Relaxed surfaces of CsFeSe2 (C2/c)

Miller indices refer to the conventional cell with roughly a = 7.7 Å, b = 12.4 Å, c = 5.7 Å, beta = 111.8°. A slab's termination, or an adsorbate's site, needn't be the most stable one. Unless it was free, the lattice is the bulk crystal's, which may come from another functional.

A (010) slab (6 Cs, 6 Fe and 12 Se atoms), relaxed in r2SCAN+rVV10:
24
Lattice="5.7431 0 0 2.8509 7.1013 0 0 0 32.4121" pbc="T T F"
Cs 4.307 0 8.247
Se 1.432 2.224 8.622
Se 4.29 4.877 8.622
Fe 5.733 3.551 9.931
Fe 2.861 3.551 9.95
Se 4.305 2.222 11.272
Se 7.161 4.88 11.272
Cs 1.436 0 11.76
Cs 5.733 3.551 14.411
Se 2.86 1.33 14.885
Se 2.863 5.771 14.885
Fe 1.436 0 16.223
Fe 4.307 0 16.189
Se 5.732 1.33 17.527
Se 5.734 5.772 17.527
Cs 2.861 3.551 18.003
Cs 4.307 0 20.651
Se 1.433 2.223 21.141
Se 4.29 4.879 21.141
Fe 2.861 3.551 22.482
Fe 5.733 3.551 22.464
Se 4.304 2.223 23.791
Se 7.162 4.878 23.791
Cs 1.436 0 24.157

A (110) slab (6 Cs, 6 Fe and 12 Se atoms), relaxed in r2SCAN+rVV10:
24
Lattice="5.7431 0 0 1.4255 7.1728 0 0 0 33.1247" pbc="T T F"
Cs 4.245 4.997 8.343
Se 4.274 1.221 8.524
Se 1.393 3.526 9.881
Fe 2.851 1.722 10.341
Fe 5.718 1.687 10.327
Se 2.854 7.086 10.896
Se 4.296 2.214 12.147
Cs 5.735 5.596 12.618
Cs 1.429 1.547 14.33
Se 2.861 4.919 14.756
Se 4.303 0.05 16.064
Fe 1.435 5.431 16.57
Fe 4.308 5.399 16.555
Se 5.757 3.607 17.061
Se 2.882 5.911 18.369
Cs 2.888 2.11 18.795
Cs 5.751 5.234 20.507
Se 5.765 1.443 20.978
Se 2.889 3.745 22.228
Fe 1.467 1.937 22.784
Fe 4.343 1.971 22.798
Se 2.924 0.132 23.244
Se 5.786 2.437 24.601
Cs 1.499 5.833 24.781

A (130) slab (6 Cs, 6 Fe and 12 Se atoms), relaxed in r2SCAN+rVV10:
24
Lattice="5.7431 0 0 -1.4667 12.3413 0 0 0 27.1785" pbc="T T F"
Se 1.386 9.655 8.242
Se 4.269 7.37 9.554
Cs 2.839 0.575 9.832
Fe -0.042 9.192 10.026
Fe 2.826 9.184 10.012
Cs 1.395 5.421 10.302
Se 4.255 11.002 10.544
Se 4.288 3.478 11.746
Se 1.4 8.708 11.857
Se 1.441 1.241 13.175
Cs 4.278 7.097 13.308
Fe -0.009 3.053 13.579
Fe 2.861 3.076 13.601
Cs 2.849 11.375 13.873
Se 1.411 4.889 14.005
Se -0.016 9.764 15.324
Se 4.307 2.652 15.434
Se 2.872 7.469 16.638
Cs 1.456 0.709 16.877
Fe 1.425 9.28 17.155
Fe 4.301 9.287 17.17
Cs 0.012 5.555 17.347
Se 2.858 11.101 17.629
Se -0.002 8.816 18.939

A (100) slab (6 Cs, 6 Fe and 12 Se atoms), relaxed in r2SCAN+rVV10:
24
Lattice="5.7431 0 0 0 12.4647 0 0 0 26.1391" pbc="T T F"
Se 2.921 4.904 8.258
Se 0.049 7.561 8.258
Cs 1.375 2.057 9.614
Fe 1.483 6.238 9.551
Fe 4.354 6.226 9.552
Cs 4.246 10.408 9.613
Se 0.043 4.935 10.941
Se 2.914 7.529 10.941
Se 4.291 1.304 11.718
Se 1.42 11.162 11.718
Fe 0.01 0.03 13.07
Cs 2.882 4.512 13.07
Cs 0.01 7.953 13.07
Fe 2.882 12.436 13.07
Se 1.472 1.304 14.421
Se 4.344 11.162 14.421
Se 5.721 4.935 15.198
Se 2.85 7.529 15.198
Cs 4.389 2.057 16.525
Cs 1.518 10.408 16.526
Fe 1.409 6.226 16.588
Fe 4.281 6.238 16.588
Se 2.843 4.904 17.881
Se 5.714 7.561 17.881
